Relaxed point defects in Sr2SiS4 (P21/m)

Each is one defect in a periodic cell, named by the atoms that it adds and removes. Nearby atoms may have rearranged, and its site needn't be the most stable one. Unless it was free, the lattice is the bulk crystal's, which may come from another functional.

P in place of one S atom (PS31Si8Sr16, charge -1), relaxed in r2SCAN:
56
Lattice="-4.0227 6.6582 -7.8417 -4.0227 -6.6582 -7.8417 -13.2099 0 0.0009" pbc="T T T"
S -8.848 0.029 -13.706
S -15.307 -0.022 -13.623
S -11.753 1.719 -12.843
P -18.32 1.611 -12.712
Sr -10.992 -1.648 -12.328
Sr -17.56 -1.52 -12.324
Sr -14.366 1.627 -11.257
Sr -7.674 1.609 -11.253
S -13.528 -1.677 -10.69
S -6.937 -1.581 -10.7
S -9.924 0.008 -9.958
S -16.485 -3.33 -9.947
S -9.847 -3.29 -9.877
S -16.462 3.326 -9.92
S -9.839 3.362 -9.88
S -16.457 -0.036 -9.804
Si -8.636 5.048 -9.466
Si -15.234 -1.713 -9.419
Si -8.647 -1.605 -9.45
Si -15.239 4.983 -9.427
S -12.956 -5.143 -8.351
S -6.459 -4.808 -8.338
S -13.026 1.516 -8.31
S -6.442 1.851 -8.326
Sr -5.319 -1.735 -8.234
Sr -11.919 -1.62 -8.206
Sr -5.321 4.949 -8.242
Sr -11.92 5.057 -8.225
Sr -9.366 -5.057 -7.484
Sr -9.362 1.613 -7.47
Sr -15.842 -4.953 -7.417
S -14.81 -1.831 -7.352
S -8.235 -1.468 -7.375
Sr -15.918 1.745 -7.445
S -14.814 4.855 -7.361
S -8.223 5.158 -7.391
Si -6.024 -4.941 -6.27
Si -6.022 1.717 -6.259
Si -12.626 -5.047 -6.21
Si -12.633 1.643 -6.225
S -11.303 -3.377 -5.871
S -4.766 -3.322 -5.753
S -4.806 0.038 -5.849
S -11.374 3.294 -5.826
S -11.428 -0.014 -5.698
S -4.769 3.343 -5.734
S -14.344 1.735 -4.977
S -7.733 1.715 -4.996
Sr -13.562 -1.918 -4.506
Sr -6.959 -1.688 -4.489
Sr -3.664 1.639 -3.381
Sr -10.293 1.625 -3.343
S -9.514 -1.659 -2.864
S -2.901 -1.537 -2.873
S -5.886 0.002 -2.142
S -12.466 -0.03 -2.001

P in place of one S atom (PS31Si8Sr16, charge +1), loosely relaxed in r2SCAN:
56
Lattice="-4.0227 6.6582 -7.8417 -4.0227 -6.6582 -7.8417 -13.2099 0 0.0009" pbc="T T T"
S -8.817 -0.022 -13.621
S -16.411 0.313 -12.986
S -11.742 1.725 -12.862
P -18.202 1.623 -12.821
Sr -17.831 -2.143 -12.31
Sr -10.965 -1.678 -12.328
Sr -7.697 1.648 -11.166
Sr -14.297 1.62 -11.149
S -13.556 -1.586 -10.755
S -6.884 -1.445 -10.661
S -9.801 -3.24 -9.965
S -16.507 3.282 -9.977
S -16.432 -3.382 -9.927
S -9.866 0.065 -9.901
S -9.879 3.397 -9.882
S -16.435 -0.085 -9.608
Si -15.251 4.909 -9.492
Si -15.19 -1.75 -9.388
Si -8.607 -1.578 -9.443
Si -8.677 5.075 -9.434
S -12.907 -5.245 -8.508
S -6.29 -4.92 -8.34
Sr -11.85 -1.469 -8.298
S -13.014 1.589 -8.316
S -6.414 1.864 -8.305
Sr -5.287 -1.776 -8.198
Sr -5.355 4.953 -8.215
Sr -11.969 5.063 -8.218
Sr -9.171 -4.858 -7.586
Sr -15.954 -5.161 -7.526
Sr -9.289 1.766 -7.458
S -14.618 -2.069 -7.355
S -8.203 -1.611 -7.367
Sr -15.941 1.787 -7.439
S -14.888 4.927 -7.395
S -8.342 5.181 -7.333
Si -12.747 -4.663 -6.538
Si -12.578 1.651 -6.258
Si -5.965 -4.99 -6.232
Si -5.992 1.715 -6.24
S -11.225 -3.341 -6.028
S -4.803 0.013 -5.832
S -11.282 0.058 -5.772
S -11.412 3.383 -5.803
S -4.671 -3.383 -5.731
S -4.707 3.321 -5.715
S -14.3 1.533 -4.991
S -7.698 1.759 -4.975
Sr -13.476 -1.675 -4.495
Sr -6.931 -1.702 -4.491
Sr -3.707 1.515 -3.4
Sr -10.253 1.679 -3.416
S -9.497 -1.803 -2.875
S -2.927 -1.55 -2.841
S -12.431 -0.081 -2.126
S -5.919 0.038 -2.087

P in place of one S atom (PS31Si8Sr16, charge +3), loosely relaxed in r2SCAN:
56
Lattice="-4.0227 6.6582 -7.8417 -4.0227 -6.6582 -7.8417 -13.2099 0 0.0009" pbc="T T T"
S -8.619 -0.031 -13.548
S -11.638 1.536 -12.831
S -16.381 0.414 -12.737
Sr -10.881 -1.592 -12.285
Sr -17.784 -2.132 -12.147
P -17.756 1.939 -12.122
Sr -14.057 1.554 -11.12
Sr -7.71 1.665 -11.103
S -13.499 -1.669 -10.715
S -6.906 -1.555 -10.636
S -16.874 3.153 -10.541
S -16.417 -3.409 -9.912
S -9.862 -3.254 -9.906
S -9.906 3.405 -9.922
S -9.802 0.07 -9.803
S -16.392 -0.13 -9.637
Si -15.146 -1.788 -9.378
Si -8.609 -1.631 -9.383
Si -8.73 5.092 -9.402
Sr -12.125 4.853 -8.401
S -6.151 -5.043 -8.281
S -13.04 1.646 -8.332
S -6.344 1.803 -8.322
S -13.184 -5.445 -8.154
Sr -5.291 -1.784 -8.164
Sr -11.796 -1.435 -8.25
Sr -5.367 4.998 -8.213
S -15.275 4.607 -7.857
Sr -16.09 -5.103 -7.578
Sr -9.054 -4.893 -7.547
Sr -16.059 1.752 -7.502
S -14.599 -2.123 -7.353
Sr -9.249 1.885 -7.443
S -8.161 -1.76 -7.324
S -8.288 5.085 -7.326
Si -12.626 -4.629 -6.339
Si -12.584 1.765 -6.278
Si -5.851 -5.041 -6.168
Si -5.967 1.688 -6.244
S -11.086 -3.32 -6.038
S -4.714 0.019 -5.836
S -11.307 0.172 -5.772
S -11.457 3.523 -5.842
S -4.643 -3.371 -5.683
S -4.761 3.338 -5.716
S -14.371 1.704 -5.079
S -7.667 1.6 -4.982
Sr -13.803 -1.23 -4.668
Sr -6.851 -1.587 -4.517
Sr -3.805 1.592 -3.389
Sr -10.167 1.845 -3.441
S -9.56 -1.964 -3.133
S -2.988 -1.476 -2.825
S -12.457 -0.029 -2.359
Si -11.32 -1.734 -2.073
S -6.012 0.047 -1.981

P in place of one S atom (PS31Si8Sr16, atomic moments summing to 0.5 μB), relaxed in r2SCAN:
56
Lattice="-4.0227 6.6582 -7.8417 -4.0227 -6.6582 -7.8417 -13.2099 0 0.0009" pbc="T T T"
S -8.91 -0.054 -13.699
S -15.512 -0.002 -13.638
S -11.724 1.802 -12.846
P -18.35 1.862 -12.757
Sr -17.578 -1.824 -12.317
Sr -10.964 -1.81 -12.319
Sr -14.296 1.537 -11.232
Sr -7.771 1.504 -11.218
S -13.532 -1.516 -10.708
S -6.928 -1.519 -10.702
S -16.579 -0.06 -9.952
S -16.369 -3.365 -9.859
S -9.769 -3.353 -9.868
S -9.986 -0.059 -9.944
S -16.365 3.294 -9.867
S -9.786 3.32 -9.874
Si -8.646 5.053 -9.454
Si -15.238 -1.63 -9.444
Si -8.637 -1.621 -9.441
Si -15.225 5.019 -9.438
S -13.027 -4.788 -8.344
S -6.419 -4.802 -8.34
S -13.02 1.857 -8.326
S -6.429 1.859 -8.337
Sr -11.915 -1.768 -8.238
Sr -5.306 -1.805 -8.235
Sr -5.333 4.845 -8.247
Sr -11.904 4.897 -8.215
Sr -15.937 -5.2 -7.488
Sr -9.322 -5.115 -7.476
Sr -15.927 1.528 -7.471
Sr -9.332 1.561 -7.477
S -14.819 -1.475 -7.37
S -8.207 -1.462 -7.376
S -14.813 5.163 -7.368
S -8.245 5.186 -7.376
Si -5.998 -4.965 -6.273
Si -12.592 -4.91 -6.274
Si -12.6 1.711 -6.258
Si -6.007 1.697 -6.269
S -11.209 -3.36 -5.791
S -4.643 -3.41 -5.762
S -11.446 -0.009 -5.841
S -4.872 -0.035 -5.846
S -4.67 3.265 -5.759
S -11.28 3.29 -5.743
S -14.314 1.78 -4.997
S -7.716 1.805 -5.006
Sr -6.931 -1.811 -4.486
Sr -13.496 -1.746 -4.458
Sr -10.276 1.533 -3.386
Sr -3.69 1.526 -3.391
S -9.493 -1.528 -2.854
S -2.912 -1.487 -2.864
S -12.535 -0.066 -2.105
S -5.961 -0.041 -2.121

P in place of one S atom (PS31Si8Sr16, charge +2, atomic moments summing to 0.5 μB), loosely relaxed in r2SCAN:
56
Lattice="-4.0227 6.6582 -7.8417 -4.0227 -6.6582 -7.8417 -13.2099 0 0.0009" pbc="T T T"
S -8.87 -0.009 -13.62
S -16.392 0.127 -12.99
P -17.995 1.399 -12.979
S -11.749 1.852 -12.872
Sr -17.871 -2.257 -12.302
Sr -10.937 -1.735 -12.325
Sr -14.312 1.625 -11.168
Sr -7.654 1.714 -11.166
S -13.473 -1.771 -10.693
S -6.827 -1.313 -10.66
S -9.842 0.115 -9.998
S -16.593 3.241 -10.05
S -16.453 -3.432 -9.871
S -9.719 -3.216 -9.947
S -9.867 3.404 -9.843
Si -8.572 -1.506 -9.478
Si -15.289 4.847 -9.543
Si -15.108 -1.898 -9.397
S -16.235 -0.169 -9.391
Si -8.698 5.103 -9.414
S -13.037 -5.294 -8.584
S -6.305 -4.848 -8.333
Sr -11.686 -1.341 -8.303
S -13.025 1.518 -8.302
S -6.366 1.917 -8.292
Sr -5.318 -1.745 -8.178
Sr -5.381 4.927 -8.213
Sr -11.991 5.082 -8.209
Sr -16.093 -5.29 -7.555
Sr -9.221 -4.893 -7.563
Sr -9.245 1.746 -7.46
S -8.235 -1.471 -7.388
Sr -15.952 1.89 -7.423
S -14.949 4.883 -7.44
S -14.432 -2.351 -7.268
S -8.318 5.256 -7.329
Si -13.087 -4.13 -6.881
Si -12.55 1.635 -6.261
Si -5.975 -4.939 -6.228
Si -5.959 1.746 -6.222
S -11.334 -3.328 -6.088
S -4.806 0.021 -5.826
S -11.422 3.384 -5.822
S -4.62 -3.37 -5.74
S -11.248 0.06 -5.743
S -4.664 3.345 -5.682
S -14.298 1.478 -5.007
S -7.669 1.831 -4.972
Sr -6.918 -1.735 -4.477
Sr -13.484 -1.494 -4.439
Sr -10.231 1.74 -3.45
Sr -3.738 1.475 -3.394
S -9.517 -1.96 -2.876
S -2.947 -1.535 -2.838
S -12.405 -0.093 -2.16
S -5.969 0.043 -2.088
